Computed properties of V4Ni (Fmmm)

V4Ni was built from Nb4Ni (Fmmm; itself a constructed crystal) by replacing Nb by V.

Method
VASP relaxed the cell in r2SCAN, with PBE PAW potentials (V_sv, Ni), a 500 eV cutoff, Gaussian smearing of 0.1 eV. That geometry also served for RPA@r2SCAN (VASP). A copy was also relaxed with PBEsol (VASP) and the machine-learned potential SevenNet-0.

Computing times, on virtual CPUs of a shared Intel Xeon server
Method | k-points | One run
r2SCAN (VASP) | 15×15×15 | 3.8 min on 12 CPUs
PBEsol (VASP) | 15×15×15 | 2.3 min on 8 CPUs
RPA@r2SCAN (VASP) | n/a | 2.1 h on 16 CPUs
SevenNet-0 | n/a | under 1 s on 1 CPU
One run is the wall time to compute the 5-atom cell from scratch, at fixed geometry with those k-points, plus any analysis of its bands, orbitals and charges, which differs between methods. The RPA's time for a cell covers about twenty starts of its program, on the primitive cell and several k-meshes, which count as one run.

The properties listed below are for a state with no moment on Ni. The RPA's numerical error is about 5 meV per atom in a crystal with a clear gap and 15 in one without, or at times three times that, so it doesn't resolve smaller differences. Its formation energies count from magnetic elements whose own energies can be 0.1 to 0.2 eV per atom off. The density of states is a broadened average over interpolated bands, and can be 20% or more from the value at the Fermi level itself.

Structure
data_V4Ni
_symmetry_space_group_name_H-M 'Fmmm'
_symmetry_Int_Tables_number 69
_cell_length_a 3.113
_cell_length_b 3.957
_cell_length_c 20.536
_cell_angle_alpha 90
_cell_angle_beta 90
_cell_angle_gamma 90
loop_
_atom_site_label
_atom_site_fract_x
_atom_site_fract_y
_atom_site_fract_z
Ni1 0 0 0
V1 0 0 0.1963
V2 0 0 0.4066

Properties
Property | Method and value
Formation energy (eV/atom) | r2SCAN gives −0.072, PBEsol gives −0.079, RPA@r2SCAN gives −0.065, SevenNet-0 gives −0.054
Volume per atom (Å³) | r2SCAN gives 12.65, PBEsol gives 12.35, SevenNet-0 gives 13.03
Density of states at E_F (states/eV per atom) | r2SCAN gives 1.32, PBEsol gives 1.39

It has no band gap in r2SCAN, and the states at the Fermi level are mainly V d.

Stability
At 0 K, SevenNet-0 finds it unstable against strain.